Relaxed structures: amorphous Zn40Ge30W20In10 oxide

A learned potential made each cell by melting and quenching, and DFT then relaxed it at 0 K.

A cell of the glass, with its volume free (Ge11In4O63W7Zn14), relaxed in r2SCAN+rVV10:
99
Lattice="11.0262 0 0 0 11.0262 0 0 0 11.0262" pbc="T T T"
Zn 5.712 5.082 0.05
O 9.119 4.287 0.075
O 9.087 7.387 0.085
O 3.245 2.716 0.204
O 6.45 6.949 0.263
O 2.733 8.355 0.302
W 1.74 9.848 0.502
O 0.478 6.375 0.645
O 5.522 9.119 0.602
Ge 4.876 10.697 0.882
Zn 6.631 2.282 1.064
O 0.419 3.635 1.093
In 2.622 6.414 1.131
O 0.652 0.108 1.397
O 5.896 3.914 1.494
W 10.274 7.909 1.478
O 3.18 10.815 1.472
Zn 2.723 1.791 1.834
O 5.82 0.721 1.876
W 6.094 7.562 1.977
O 9.426 9.376 2.007
O 0.975 8.516 2.116
O 2.455 4.899 2.537
O 4.325 7.272 2.451
O 9.739 6.807 2.727
O 6.881 6.218 2.831
O 9.662 1.631 2.909
O 6.839 8.903 2.867
Ge 0.121 0.668 2.987
In 0.487 3.928 3.121
O 1.287 1.967 3.168
O 3.886 2.453 3.282
Zn 6.425 4.4 3.287
Zn 5.52 1.504 3.649
O 7.137 2.596 3.571
Ge 3.368 4.027 3.823
Zn 8.538 9.469 3.761
Ge 8.485 1.668 4.206
O 9.938 4.759 4.203
O 3.041 10.123 4.166
O 10.979 10.453 4.181
O 0.659 6.93 4.336
In 1.321 8.904 4.344
O 4.783 4.878 4.363
Zn 4.434 6.795 4.393
O 7.853 0.06 4.541
O 1.977 4.108 4.929
O 9.339 8.104 4.852
W 10.008 6.429 4.976
O 6.088 7.232 5.179
O 5.194 0.622 5.331
O 2.92 7.404 5.354
O 9.185 2.327 5.668
W 3.601 10.862 5.717
Zn 1.836 5.797 5.783
O 2.258 1.016 5.973
O 8.364 6.165 6.227
Zn 6.922 10.714 6.244
O 4.465 9.254 6.342
O 6.754 3.641 6.475
O 10.956 6.045 6.521
O 1.854 9.499 6.606
W 6.947 7.205 6.715
O 7.43 8.908 6.679
Ge 8.045 2.619 6.99
Ge 3.085 8.243 6.999
O 7.407 1.044 7.498
O 5.438 6.441 7.637
O 2.448 6.679 7.747
O 3.689 0.204 7.767
Zn 5.746 4.419 7.838
In 1.504 0.387 7.894
Zn 0.645 6.465 8.31
O 9.014 3.17 8.365
O 4 3.887 8.519
O 10.625 11.008 8.453
O 10.269 8.099 8.553
O 7.597 7.149 8.75
O 3.703 8.615 8.755
O 6.21 9.888 8.775
O 1.811 2.22 8.873
Ge 4.523 10.218 8.927
Zn 4.041 6.638 9.087
Zn 7.489 0.372 9.301
O 10.247 5.593 9.292
Ge 9.165 6.954 9.408
Ge 10.121 9.686 9.407
O 6.711 4.375 9.561
W 2.733 3.475 9.706
O 1.378 4.708 9.836
Ge 8.174 3.458 9.883
O 8.498 9.87 9.985
O 2.007 10.589 9.953
Zn 6.884 8.575 10.096
O 4.634 0.33 10.294
O 7.664 1.881 10.536
O 3.809 5.554 10.629
O 0.057 9.124 10.835
Ge 10.863 4.811 10.968

A cell of the glass, with its volume free (Ge11In2O63W8Zn14), relaxed in r2SCAN+rVV10:
98
Lattice="11.1627 0 0 0 11.1627 0 0 0 11.1627" pbc="T T T"
O 10.9 7.481 0.116
O 1.562 9.516 0.26
O 5.461 1.664 0.351
O 6.938 8.164 0.383
Zn 1.616 7.533 0.486
O 4.516 4.152 0.755
Ge 7.624 6.644 0.892
Ge 5.767 0.021 0.986
W 6.215 3.345 0.971
O 4.826 6.775 1.223
O 10.099 10.044 1.399
O 4.202 10.472 1.352
O 9.733 1.81 1.549
O 6.916 5.16 1.595
Zn 8.753 0.226 2.125
O 2.675 8.1 2.056
O 6.95 10.909 2.15
O 6.876 2.649 2.404
O 8.314 6.988 2.495
O 0.993 3.488 2.57
W 3.891 7.049 2.799
O 3.192 5.386 2.96
Ge 10.709 9.591 2.977
Zn 10.245 2.722 3.125
O 9.186 4.276 3.321
O 11.098 7.954 3.288
O 1.019 10.625 3.434
O 3.88 3.009 3.625
W 8.018 5.537 3.68
W 2.154 3.916 3.811
O 5.316 7.478 3.817
O 9.411 10.411 3.836
O 6.511 4.823 4.345
O 10.777 1.547 4.519
O 2.963 7.692 4.536
Zn 1.046 7.298 4.578
W 1.161 0.645 4.833
O 1.454 5.247 4.833
Ge 4.241 1.903 4.947
O 3.089 0.595 4.953
O 1.733 2.65 5.048
O 8.705 6.254 5.141
O 5.82 1.194 5.175
O 4.944 9.629 5.327
Zn 9.382 10.675 5.699
W 4.458 7.869 5.765
Zn 5.525 4.729 5.987
O 4.061 5.967 6.109
O 0.725 10.891 6.213
Ge 5.872 10.877 6.154
O 4.192 3.103 6.311
O 7.494 10.297 6.283
O 6.154 7.438 6.38
O 0.844 7.074 6.545
O 9.934 8.908 6.457
O 9.06 3.624 6.692
Zn 2.231 5.683 6.703
Zn 8.476 5.439 6.944
Zn 7.737 8.54 6.982
O 9.548 0.817 7.103
O 3.605 8.348 7.25
O 6.673 4.974 7.536
W 10.681 7.747 7.621
O 5.083 11.059 7.723
W 8.877 2.262 7.836
O 8.838 7.126 7.799
O 2.197 1.634 7.942
Ge 3.335 2.977 7.887
O 2.399 4.447 8.148
O 7.155 1.995 8.301
Zn 6.074 6.691 8.319
Zn 4.526 9.415 8.615
O 6.475 8.552 8.711
O 10.876 6.136 8.792
O 0.279 8.84 8.766
O 4.606 2.785 9.056
Zn 6.247 3.895 9.08
Zn 5.524 1.043 9.282
O 9.781 2.711 9.289
Ge 1.82 1.136 9.614
O 5.331 5.675 9.75
O 8.88 9.611 9.75
O 3.242 0.166 10.006
O 0.24 0.511 10.048
Zn 1.585 4.524 9.967
O 3.967 8.648 10.249
Ge 7.277 9.189 10.154
O 1.666 2.638 10.542
Ge 10.293 6.062 10.468
O 6.27 10.655 10.465
In 10.764 9.69 10.634
O 7.289 3.451 10.71
O 8.542 6.087 10.657
O 2.543 5.972 10.869
O 11.052 4.59 11.031
In 10.765 2.436 11.116
Ge 4.25 5.712 11.086
Ge 3.22 9.92 11.15

A cell of the glass, with its volume free (Ge11In4O64W7Zn15), relaxed in r2SCAN+rVV10:
101
Lattice="11.0574 0 0 0 11.0574 0 0 0 11.0574" pbc="T T T"
W 5.001 0.456 0.041
Zn 4.679 8.184 0.098
O 2.711 8.452 0.256
Ge 10.068 3.422 0.625
O 3.348 1.901 0.739
O 0.027 7.937 0.739
O 9.506 0.102 0.799
O 7.806 7.127 0.913
Zn 1.464 1.26 1.064
Zn 6.651 2.919 1.063
O 10.439 5.091 1.07
O 4.691 10.074 1.095
O 8.508 3.263 1.425
Ge 1.644 7.678 1.367
O 0.425 2.794 1.545
O 5.915 1.194 1.604
O 5.963 4.633 1.58
O 2.124 6.039 1.64
O 4.992 7.058 1.645
Zn 3.956 5.249 1.732
Ge 6.554 6.275 1.754
Zn 0.962 4.642 2.223
O 7.555 9.762 2.274
O 1.945 0.005 2.425
Ge 8.992 10.731 2.417
O 1.941 8.409 2.988
In 5.909 10.637 3.01
Zn 8.319 4.212 3.111
O 3.382 3.986 3.198
O 8.8 1.178 3.304
O 7.431 6.063 3.317
O 10.302 9.931 3.321
W 2.394 10.071 3.793
O 4.13 10.41 3.983
O 0.98 5.436 4.145
O 7.21 3.191 4.367
O 9.666 4.529 4.429
O 5.75 7.911 4.445
Ge 7.842 1.598 4.709
O 0.327 2.503 4.729
O 3.316 6.213 4.717
O 0.059 7.686 4.707
O 8.349 8.5 4.722
O 6.527 0.445 4.837
Ge 7.338 7.112 4.762
Ge 10.009 8.993 4.807
W 3.612 3.82 4.981
Ge 1.654 7.003 5.015
O 1.518 10.836 5.135
O 3.945 2.089 5.231
W 0.125 4.186 5.292
O 2.84 8.546 5.296
Ge 4.313 7.521 5.358
O 5.041 4.627 5.668
In 10.969 0.845 5.967
O 8.956 1.601 6.046
O 2.09 4.03 5.965
Zn 6.919 4.166 6.036
O 7.516 6.082 6.119
Zn 5.199 0.984 6.221
O 10.118 10.032 6.202
O 1.574 6.653 6.751
O 10.596 4.544 6.97
O 4.959 7.545 7.007
O 6.222 2.365 7.127
O 5.02 10.387 7.212
O 9.895 7.505 7.432
O 0.168 1.998 7.659
O 7.96 3.995 7.743
Zn 8.755 5.866 7.688
O 7.343 9.046 7.717
Ge 0.485 7.257 7.996
Zn 9.332 9.429 7.985
In 9.083 2.257 8.066
W 5.593 8.93 8.057
O 4.27 3.077 8.603
Zn 0.519 4.057 8.675
O 0.821 8.854 8.681
O 9.485 0.255 8.791
W 6.261 3.181 8.829
O 0.61 5.96 9.214
O 6.169 4.833 9.327
O 4.176 8.941 9.286
Zn 0.203 1.155 9.393
O 1.741 2.857 9.64
O 8.787 6.263 9.636
O 7.621 2.198 9.658
In 2.344 9.762 9.71
O 3.67 0.471 9.822
O 6.24 7.968 9.799
O 10.226 3.021 9.972
O 8.9 9.057 10.092
O 6.326 10.86 10.089
Zn 8.25 0.1 10.272
W 3.417 2.99 10.26
Ge 7.899 7.617 10.275
O 5.423 2.424 10.553
Zn 10.462 6.365 10.713
O 0.949 11.013 10.669
O 3.558 4.604 10.906
Zn 10.557 9.651 11.044

A cell of the glass, with its volume free (Ge11In4O63W7Zn14), relaxed in r2SCAN+rVV10:
99
Lattice="10.9814 0 0 0 10.9814 0 0 0 10.9814" pbc="T T T"
W 6.433 2.678 0.047
O 5.883 4.401 0.082
Zn 4.152 5.442 0.096
O 5.131 7.208 0.244
O 2.012 4.875 0.322
In 6.669 9.156 0.373
O 10.819 9.272 0.491
O 3.292 0.161 0.838
O 10.556 1.119 0.858
W 9.706 10.567 0.979
O 7.778 2.444 1.089
O 2.662 8.239 1.169
O 5.122 2.004 1.341
O 7.505 5.617 1.763
O 3.812 5.431 1.991
O 5.955 10.382 2.041
W 1.745 4.554 2.07
O 7.664 8.311 2.116
Ge 4.466 0.368 2.178
O 0.117 3.662 2.446
O 9.293 10.386 2.729
O 2.675 3.263 2.861
O 1.445 6.072 2.907
Ge 2.634 8.603 2.912
Zn 4.63 3.113 2.977
O 9.694 6.733 3.039
W 7.929 6.645 3.098
O 3.371 10.145 3.229
O 0.908 1.008 3.437
Ge 4.615 6.121 3.384
O 0.998 8.703 3.499
O 4.406 1.325 3.689
Ge 10.919 2.449 3.743
O 6.019 7.137 3.655
In 7.113 9.699 3.662
Zn 0.034 10.32 3.793
O 9.207 2.062 3.957
O 3.49 7.424 3.988
O 5.126 4.582 4.064
Zn 0.266 7.003 4.187
Zn 2.663 0.855 4.346
O 7.858 5.51 4.669
O 8.467 8.406 4.803
O 10.876 5.387 5.246
O 5.653 9.552 5.16
O 0.549 2.878 5.341
O 2.631 4.794 5.347
O 7.685 10.944 5.336
Zn 6.463 4.321 5.382
Ge 8.409 1.606 5.468
O 10.389 10.443 5.615
Zn 4.537 8.119 5.676
O 6.961 2.523 5.773
Zn 9.125 5.669 6.116
O 10.974 7.855 6.134
O 2.157 0.612 6.211
W 9.566 8.916 6.21
W 1.222 4.612 6.302
Ge 6.338 10.351 6.635
O 4.204 6.624 6.845
O 3.098 9.034 6.775
O 4.832 0.431 6.914
O 9.375 1.772 6.885
In 0.44 1.456 7.06
O 5.422 4.038 7.098
O 8.551 7.194 7.183
Ge 3.243 10.687 7.264
O 1.519 3.24 7.617
O 9.88 4.72 7.635
O 1.445 5.896 7.569
O 6.199 8.807 7.575
In 6.045 2.162 7.796
Zn 2.566 7.432 7.75
O 9.081 9.534 7.825
O 7.115 0.374 7.895
Ge 4.904 5.475 7.931
Ge 7.316 7.686 8.323
Zn 8.926 0.472 8.491
O 6.357 6.182 8.656
O 10.767 0.73 8.904
O 2.803 10.974 8.934
O 3.777 5.063 9.212
O 7.322 2.607 9.429
Zn 2.203 3.915 9.363
W 10.105 5.1 9.386
O 2.615 7.935 9.641
O 5.05 1.685 9.752
O 10.877 6.639 9.865
O 0.078 3.73 10.007
O 7.702 7.874 10.038
O 8.551 5.056 10.172
Ge 3.523 0.95 10.256
Zn 0.494 1.792 10.29
O 2.359 2.262 10.379
O 4.919 9.715 10.35
Zn 0.993 7.94 10.731
Zn 6.991 6.074 10.775
Ge 3.878 8.388 10.771
O 8.233 10.599 10.925
